Relaxed structures: WSTe on GaS

In the stack, the two sheets are strained by up to about 3% to share a cell.

The stack (Ga24S37Te13W13), relaxed in r2SCAN+rVV10:
87
Lattice="12.2311 0 0 -6.1155 10.5924 0 0 0 25.678" pbc="T T F"
S 2.039 0 6.987
S 8.155 0 6.986
S -1.02 1.766 6.987
S 5.096 1.766 6.986
S 2.038 3.531 6.987
S 8.154 3.531 6.986
S -1.019 5.297 6.987
S 5.096 5.296 6.986
S -4.077 7.062 6.986
S 2.038 7.062 6.987
S -1.019 8.827 6.986
S 5.096 8.826 6.987
Ga 0 0 8.076
Ga 6.116 0.001 8.077
Ga 3.058 1.766 8.081
Ga 9.172 1.766 8.081
Ga -0.001 3.531 8.081
Ga 6.116 3.531 8.081
Ga -3.058 5.296 8.077
Ga 3.058 5.296 8.077
Ga 0 7.062 8.081
Ga 6.116 7.061 8.081
Ga -3.057 8.828 8.081
Ga 3.058 8.827 8.081
Ga -0.001 0 10.506
Ga 6.116 0.001 10.509
Ga 3.059 1.769 10.514
Ga 9.171 1.765 10.514
Ga -0.001 3.532 10.516
Ga 6.116 3.531 10.515
Ga -3.056 5.295 10.51
Ga 3.058 5.296 10.511
Ga 0.001 7.062 10.517
Ga 6.117 7.059 10.513
Ga -3.055 8.828 10.513
Ga 3.056 8.826 10.515
S 2.035 0.003 11.602
S 5.097 1.767 11.613
S 11.207 1.762 11.608
S 2.036 3.533 11.613
S 8.155 3.532 11.615
S -1.021 5.298 11.616
S 5.097 5.294 11.613
S -4.071 7.062 11.607
S 2.04 7.058 11.616
S -1.016 8.833 11.612
S 5.099 8.824 11.604
S 2.036 10.591 11.614
Te 5.486 0.437 15.321
Te 8.78 1.259 15.321
Te -0.154 2.072 15.326
Te 3.136 2.884 15.322
Te 6.424 3.701 15.32
Te -2.513 4.516 15.32
Te 0.782 5.331 15.318
Te 4.07 6.149 15.322
Te 7.36 6.96 15.327
Te -1.575 7.77 15.323
Te 1.72 8.591 15.32
Te 5.014 9.409 15.33
Te -3.923 10.216 15.332
W 0.309 0.171 17.207
W 3.606 0.985 17.203
W 6.896 1.799 17.199
W 10.19 2.615 17.201
W 1.253 3.43 17.201
W 4.543 4.245 17.201
W 7.836 5.058 17.201
W -1.101 5.872 17.201
W 2.191 6.689 17.201
W 5.482 7.503 17.204
W -3.454 8.315 17.205
W -0.161 9.131 17.201
W 3.131 9.95 17.202
S 5.487 0.441 18.663
S 8.777 1.257 18.663
S -0.159 2.073 18.664
S 3.133 2.887 18.663
S 6.426 3.7 18.662
S -2.514 4.515 18.662
S 0.781 5.331 18.663
S 4.071 6.145 18.664
S 7.365 6.958 18.665
S -1.571 7.773 18.663
S 1.721 8.588 18.663
S 5.012 9.404 18.666
S -3.923 10.219 18.664
